Relaxed surfaces of GeTa3Te6 (Pnma)

Miller indices refer to the conventional cell with roughly a = 6.5 Å, b = 14.2 Å, c = 11.6 Å. A slab's termination, or an adsorbate's site, needn't be the most stable one. Unless it was free, the lattice is the bulk crystal's, which may come from another functional.

A (010) slab (4 Ge, 12 Ta and 24 Te atoms), relaxed in RPBE:
40
Lattice="6.4617 0 0 0 11.5582 0 0 0 25.8224" pbc="T T F"
Te 0.905 2.088 6.217
Te 4.136 3.691 6.217
Te 4.583 7.634 6.237
Te 1.352 9.703 6.237
Te 4.09 0.092 6.287
Te 0.859 5.687 6.287
Ta 1.93 0.389 8.147
Ta 5.319 1.938 8.147
Ta 2.088 3.841 8.147
Ta 5.161 5.391 8.147
Ge 2.718 6.646 8.147
Ta 0.201 7.919 8.147
Ta 3.432 9.418 8.147
Ge 5.949 10.691 8.147
Te 4.09 0.092 10.007
Te 0.859 5.687 10.007
Te 0.905 2.088 10.078
Te 4.136 3.691 10.078
Te 4.583 7.634 10.057
Te 1.352 9.703 10.057
Te 2.326 7.867 15.745
Te 5.557 9.47 15.745
Te 5.11 1.855 15.765
Te 1.879 3.924 15.765
Te 5.603 5.871 15.816
Te 2.372 11.467 15.816
Ge 0.512 0.867 17.676
Ta 3.03 2.14 17.675
Ta 6.26 3.639 17.675
Ge 3.743 4.912 17.676
Ta 1.3 6.168 17.675
Ta 4.373 7.717 17.675
Ta 1.143 9.62 17.675
Ta 4.531 11.17 17.675
Te 5.603 5.871 19.535
Te 2.372 11.466 19.535
Te 5.11 1.855 19.586
Te 1.879 3.924 19.586
Te 2.326 7.867 19.606
Te 5.557 9.47 19.606

A (010) slab with H added as an adsorbate (4 Ge, 1 H, 12 Ta and 24 Te atoms), relaxed in RPBE with the first 26 atoms held:
41
Lattice="6.4617 0 0 0 11.5582 0 0 0 25.8224" pbc="T T F"
Te 4.09 0.092 5.037
Te 0.905 2.088 4.967
Te 4.136 3.691 4.967
Te 0.859 5.687 5.037
Te 4.583 7.634 4.987
Te 1.352 9.703 4.987
Ta 1.93 0.389 6.897
Ta 5.319 1.938 6.897
Ta 2.088 3.841 6.897
Ta 5.161 5.391 6.897
Ge 2.718 6.646 6.897
Ta 0.201 7.919 6.897
Ta 3.432 9.418 6.897
Ge 5.949 10.691 6.897
Te 4.09 0.092 8.757
Te 0.905 2.088 8.828
Te 4.136 3.691 8.828
Te 0.859 5.687 8.757
Te 4.583 7.634 8.807
Te 1.352 9.703 8.807
Te 5.11 1.855 14.515
Te 1.879 3.924 14.515
Te 2.326 7.867 14.495
Te 5.557 9.47 14.495
Te 5.603 5.871 14.566
Te 2.372 11.467 14.566
Ge 0.508 0.867 16.415
Ta 3.036 2.14 16.42
Ta 6.255 3.644 16.435
Ge 3.732 4.905 16.398
Ta 4.414 7.729 16.414
Ta 1.154 9.615 16.418
Ta 4.525 11.18 16.43
Ta 1.291 6.163 16.479
Te 5.109 1.851 18.339
Te 1.863 3.881 18.346
Te 5.544 5.842 18.3
H 1.418 6.392 18.33
Te 2.362 11.503 18.293
Te 2.442 8.056 18.36
Te 5.585 9.484 18.369

A (010) slab with H added as an adsorbate (4 Ge, 1 H, 12 Ta and 24 Te atoms), relaxed in RPBE with the first 26 atoms held:
41
Lattice="6.4617 0 0 0 11.5582 0 0 0 25.8224" pbc="T T F"
Te 4.09 0.092 5.037
Te 0.905 2.088 4.967
Te 4.136 3.691 4.967
Te 0.859 5.687 5.037
Te 4.583 7.634 4.987
Te 1.352 9.703 4.987
Ta 1.93 0.389 6.897
Ta 5.319 1.938 6.897
Ta 2.088 3.841 6.897
Ta 5.161 5.391 6.897
Ge 2.718 6.646 6.897
Ta 0.201 7.919 6.897
Ta 3.432 9.418 6.897
Ge 5.949 10.691 6.897
Te 4.09 0.092 8.757
Te 0.905 2.088 8.828
Te 4.136 3.691 8.828
Te 0.859 5.687 8.757
Te 4.583 7.634 8.807
Te 1.352 9.703 8.807
Te 5.11 1.855 14.515
Te 1.879 3.924 14.515
Te 2.326 7.867 14.495
Te 5.557 9.47 14.495
Te 5.603 5.871 14.566
Te 2.372 11.467 14.566
Ge 0.433 0.565 16.408
Ta 3.047 2.151 16.445
Ta 6.251 3.682 16.44
Ge 3.734 4.937 16.437
Ta 1.302 6.177 16.438
Ta 4.387 7.733 16.435
Ta 1.133 9.513 16.448
Ta 4.46 11.144 16.443
H 1.098 2.259 16.462
Te 5.138 1.835 18.335
Te 5.601 5.875 18.303
Te 2.334 11.486 18.306
Te 1.893 3.954 18.386
Te 2.339 7.846 18.394
Te 5.538 9.457 18.389

A (010) slab with H added as an adsorbate (4 Ge, 1 H, 12 Ta and 24 Te atoms), relaxed in RPBE with the first 26 atoms held:
41
Lattice="6.4617 0 0 0 11.5582 0 0 0 25.8224" pbc="T T F"
Te 4.09 0.092 5.037
Te 0.905 2.088 4.967
Te 4.136 3.691 4.967
Te 0.859 5.687 5.037
Te 4.583 7.634 4.987
Te 1.352 9.703 4.987
Ta 1.93 0.389 6.897
Ta 5.319 1.938 6.897
Ta 2.088 3.841 6.897
Ta 5.161 5.391 6.897
Ge 2.718 6.646 6.897
Ta 0.201 7.919 6.897
Ta 3.432 9.418 6.897
Ge 5.949 10.691 6.897
Te 4.09 0.092 8.757
Te 0.905 2.088 8.828
Te 4.136 3.691 8.828
Te 0.859 5.687 8.757
Te 4.583 7.634 8.807
Te 1.352 9.703 8.807
Te 5.11 1.855 14.515
Te 1.879 3.924 14.515
Te 2.326 7.867 14.495
Te 5.557 9.47 14.495
Te 5.603 5.871 14.566
Te 2.372 11.467 14.566
Ge 0.502 0.836 16.405
Ta 3.013 2.135 16.432
Ge 3.761 4.941 16.392
Ta 1.294 6.167 16.44
Ta 4.373 7.735 16.421
Ta 1.151 9.604 16.424
Ta 4.514 11.155 16.417
Ta 6.253 3.629 16.485
H 6.247 3.462 18.304
Te 1.968 3.987 18.35
Te 5.613 5.936 18.296
Te 2.352 11.451 18.303
Te 5.009 1.734 18.358
Te 2.333 7.875 18.358
Te 5.562 9.463 18.355

A (010) slab with H added as an adsorbate (4 Ge, 1 H, 12 Ta and 24 Te atoms), relaxed in RPBE with the first 26 atoms held:
41
Lattice="6.4617 0 0 0 11.5582 0 0 0 25.8224" pbc="T T F"
Te 4.09 0.092 5.037
Te 0.905 2.088 4.967
Te 4.136 3.691 4.967
Te 0.859 5.687 5.037
Te 4.583 7.634 4.987
Te 1.352 9.703 4.987
Ta 1.93 0.389 6.897
Ta 5.319 1.938 6.897
Ta 2.088 3.841 6.897
Ta 5.161 5.391 6.897
Ge 2.718 6.646 6.897
Ta 0.201 7.919 6.897
Ta 3.432 9.418 6.897
Ge 5.949 10.691 6.897
Te 4.09 0.092 8.757
Te 0.905 2.088 8.828
Te 4.136 3.691 8.828
Te 0.859 5.687 8.757
Te 4.583 7.634 8.807
Te 1.352 9.703 8.807
Te 5.11 1.855 14.515
Te 1.879 3.924 14.515
Te 2.326 7.867 14.495
Te 5.557 9.47 14.495
Te 5.603 5.871 14.566
Te 2.372 11.467 14.566
Ge 0.51 0.858 16.433
Ta 3.029 2.135 16.43
Ta 6.272 3.635 16.434
Ge 3.752 4.912 16.435
Ta 1.27 6.164 16.448
Ta 4.52 11.183 16.44
Ta 4.446 7.747 16.451
H 0.149 7.822 16.47
Ta 1.139 9.569 16.452
Te 5.101 1.857 18.346
Te 5.585 5.845 18.334
Te 2.363 11.457 18.298
Te 1.882 3.924 18.35
Te 2.364 7.859 18.391
Te 5.545 9.51 18.423

A (010) slab with OH added as an adsorbate (4 Ge, 1 H, 1 O, 12 Ta and 24 Te atoms), relaxed in RPBE with the first 26 atoms held:
42
Lattice="6.4617 0 0 0 11.5582 0 0 0 25.8224" pbc="T T F"
Te 4.09 0.092 5.037
Te 0.905 2.088 4.967
Te 4.136 3.691 4.967
Te 0.859 5.687 5.037
Te 4.583 7.634 4.987
Te 1.352 9.703 4.987
Ta 1.93 0.389 6.897
Ta 5.319 1.938 6.897
Ta 2.088 3.841 6.897
Ta 5.161 5.391 6.897
Ge 2.718 6.646 6.897
Ta 0.201 7.919 6.897
Ta 3.432 9.418 6.897
Ge 5.949 10.691 6.897
Te 4.09 0.092 8.757
Te 0.905 2.088 8.828
Te 4.136 3.691 8.828
Te 0.859 5.687 8.757
Te 4.583 7.634 8.807
Te 1.352 9.703 8.807
Te 5.11 1.855 14.515
Te 1.879 3.924 14.515
Te 2.326 7.867 14.495
Te 5.557 9.47 14.495
Te 5.603 5.871 14.566
Te 2.372 11.467 14.566
Ge 0.518 0.862 16.346
Ge 3.744 4.911 16.421
Ta 1.304 6.154 16.428
Ta 4.367 7.72 16.426
Ta 1.171 9.604 16.434
Ta 4.514 11.16 16.449
Ta 3.059 2.138 16.46
Ta 6.248 3.648 16.465
Te 5.129 1.86 18.347
Te 5.609 5.877 18.292
Te 2.348 11.471 18.297
Te 1.897 3.935 18.356
Te 2.332 7.859 18.363
Te 5.566 9.448 18.354
O 4.354 2.506 20.212
H 4.978 2.181 20.888

A (010) slab with OH added as an adsorbate (4 Ge, 1 H, 1 O, 12 Ta and 24 Te atoms), relaxed in RPBE with the first 26 atoms held:
42
Lattice="6.4617 0 0 0 11.5582 0 0 0 25.8224" pbc="T T F"
Te 4.09 0.092 5.037
Te 0.905 2.088 4.967
Te 4.136 3.691 4.967
Te 0.859 5.687 5.037
Te 4.583 7.634 4.987
Te 1.352 9.703 4.987
Ta 1.93 0.389 6.897
Ta 5.319 1.938 6.897
Ta 2.088 3.841 6.897
Ta 5.161 5.391 6.897
Ge 2.718 6.646 6.897
Ta 0.201 7.919 6.897
Ta 3.432 9.418 6.897
Ge 5.949 10.691 6.897
Te 4.09 0.092 8.757
Te 0.905 2.088 8.828
Te 4.136 3.691 8.828
Te 0.859 5.687 8.757
Te 4.583 7.634 8.807
Te 1.352 9.703 8.807
Te 5.11 1.855 14.515
Te 1.879 3.924 14.515
Te 2.326 7.867 14.495
Te 5.557 9.47 14.495
Te 5.603 5.871 14.566
Te 2.372 11.467 14.566
Ge 3.709 4.904 16.327
Ge 0.509 0.85 16.434
Ta 3.014 2.131 16.432
Ta 6.287 3.64 16.447
Ta 1.279 6.175 16.443
Ta 1.124 9.601 16.426
Ta 4.517 11.186 16.43
Ta 4.417 7.75 16.463
Te 5.101 1.853 18.341
Te 1.912 3.931 18.35
Te 5.559 5.854 18.276
Te 2.361 11.466 18.294
Te 2.305 7.883 18.36
Te 5.552 9.507 18.386
O 6.45 6.328 20.114
H 5.787 6.108 20.796
